Relaxed surfaces of CsGeBr3 (R3m)

Miller indices refer to the conventional cell with roughly a = 7.8 Å, c = 9.8 Å. A slab's termination, or an adsorbate's site, needn't be the most stable one. Unless it was free, the lattice is the bulk crystal's, which may come from another functional.

A (10-14) slab (18 Br, 6 Cs and 6 Ge atoms), relaxed in r2SCAN+rVV10 with the first 13 atoms held:
30
Lattice="7.8282 0 0 0 9.6169 0 0 0 30.0515" pbc="T T F"
Ge 0 1.6 12.604
Cs 0 6.487 12.819
Br 3.914 6.44 12.931
Br 2.028 3.37 14.046
Br 5.8 3.37 14.046
Ge 3.914 4.845 14.919
Cs 3.914 0.115 15.133
Br 0 0.068 15.245
Br 1.886 6.615 16.36
Br 5.943 6.615 16.36
Ge 0 8.09 17.233
Cs 0 3.359 17.447
Br 3.914 3.312 17.559
Br 3.914 9.565 8.239
Cs 0 9.326 8.687
Br 2.017 6.36 9.378
Br 5.811 6.36 9.378
Ge 3.914 7.849 10.133
Br 0 3.047 10.516
Cs 3.914 3.245 10.679
Br 1.896 0.078 11.832
Br 5.932 0.078 11.832
Br 2.063 0.303 18.635
Br 5.765 0.303 18.635
Cs 3.914 6.659 19.446
Ge 3.914 1.746 19.521
Br 0 6.959 20.224
Br 1.855 3.858 20.817
Br 5.973 3.858 20.817
Ge 0 5.107 21.871

A (21-31) slab (18 Br, 6 Cs and 6 Ge atoms), relaxed in r2SCAN+rVV10 with the first 15 atoms held:
30
Lattice="5.5861 0 0 0.3029 12.5772 0 0 0 32.3631" pbc="T T F"
Ge 2.755 1.169 12.994
Br 0.216 1.367 13.059
Br 3.06 7.702 13.15
Cs 0.197 5.13 14.292
Br 3.161 11.533 14.254
Ge 2.957 8.741 15.474
Br 0.417 8.939 15.539
Br 2.959 2.698 15.629
Br 3.06 6.529 16.734
Cs 0.096 0.126 16.771
Ge 2.856 3.737 17.954
Br 0.316 3.935 18.019
Br 3.161 10.27 18.109
Br 2.959 1.524 19.213
Cs 0.298 7.699 19.251
Br 2.832 4.598 8.249
Cs 0.07 2.704 9.722
Ge 2.834 6.062 10.274
Br 0.293 6.367 10.48
Br 2.803 0.05 10.629
Br 2.948 4.108 11.865
Cs 0.306 10.141 12.123
Br 0.479 11.448 20.444
Br 3.085 5.272 20.459
Ge 3.027 11.109 20.524
Cs 0.135 2.66 21.478
Br 3.056 8.887 21.532
Br 0.369 6.049 22.87
Ge 2.857 5.765 22.97
Br 2.902 3.381 23.666

A (0001) slab (15 Br, 5 Cs and 5 Ge atoms), relaxed in r2SCAN+rVV10 with the first 10 atoms held:
25
Lattice="7.8282 0 0 -3.9141 6.7794 0 0 0 30.9252" pbc="T T F"
Ge 0 0 12.887
Br 0 2.342 14.845
Cs 3.914 2.26 14.756
Br -1.886 5.608 14.845
Br 1.886 5.608 14.845
Ge 0 4.52 16.169
Cs 0 0 18.039
Br 3.914 0.082 18.128
Br 2.028 3.348 18.128
Br 5.8 3.348 18.128
Br 3.914 0.066 8.146
Br 2.014 3.357 8.146
Br 5.814 3.357 8.146
Cs 0 0 8.38
Ge 3.914 2.26 9.359
Cs 0 4.52 11.088
Br 1.876 1.083 11.609
Br 5.952 1.083 11.609
Br 3.914 4.613 11.609
Ge 3.914 2.26 19.412
Cs 0 4.52 20.955
Br 1.84 1.062 21.585
Br 5.988 1.062 21.585
Br 3.914 4.655 21.585
Ge 0 0 22.856

A (11-23) slab (18 Br, 6 Cs and 6 Ge atoms), relaxed in r2SCAN+rVV10 with the first 13 atoms held:
30
Lattice="5.5861 0 0 -0.101 12.3998 0 0 0 31.38" pbc="T T F"
Ge 2.629 11.192 12.932
Br 5.169 11.259 13.129
Br 2.526 5.015 13.221
Br 2.526 1.444 14.432
Cs 5.288 7.545 14.364
Ge 2.629 3.779 15.447
Br 5.169 3.846 15.644
Br 2.425 10.002 15.736
Cs 5.288 0.132 16.879
Br 2.425 6.43 16.948
Ge 2.528 8.766 17.962
Br 5.068 8.833 18.159
Br 2.425 2.589 18.251
Br 2.647 7.542 8.237
Br 2.647 3.799 9.361
Cs 5.399 9.598 9.652
Ge 2.646 6.105 10.281
Br 2.566 12.258 10.645
Br 5.303 6.209 10.739
Cs 5.424 2.646 11.63
Br 2.54 8.8 12.112
Cs 5.23 5.139 19.271
Br 2.309 11.511 19.518
Ge 2.519 1.479 20.465
Br 5.088 1.457 20.671
Br 2.282 7.878 20.995
Cs 5.093 10.138 21.477
Br 2.425 4.33 21.81
Ge 2.478 6.45 23.061
Br 4.979 6.728 23.204
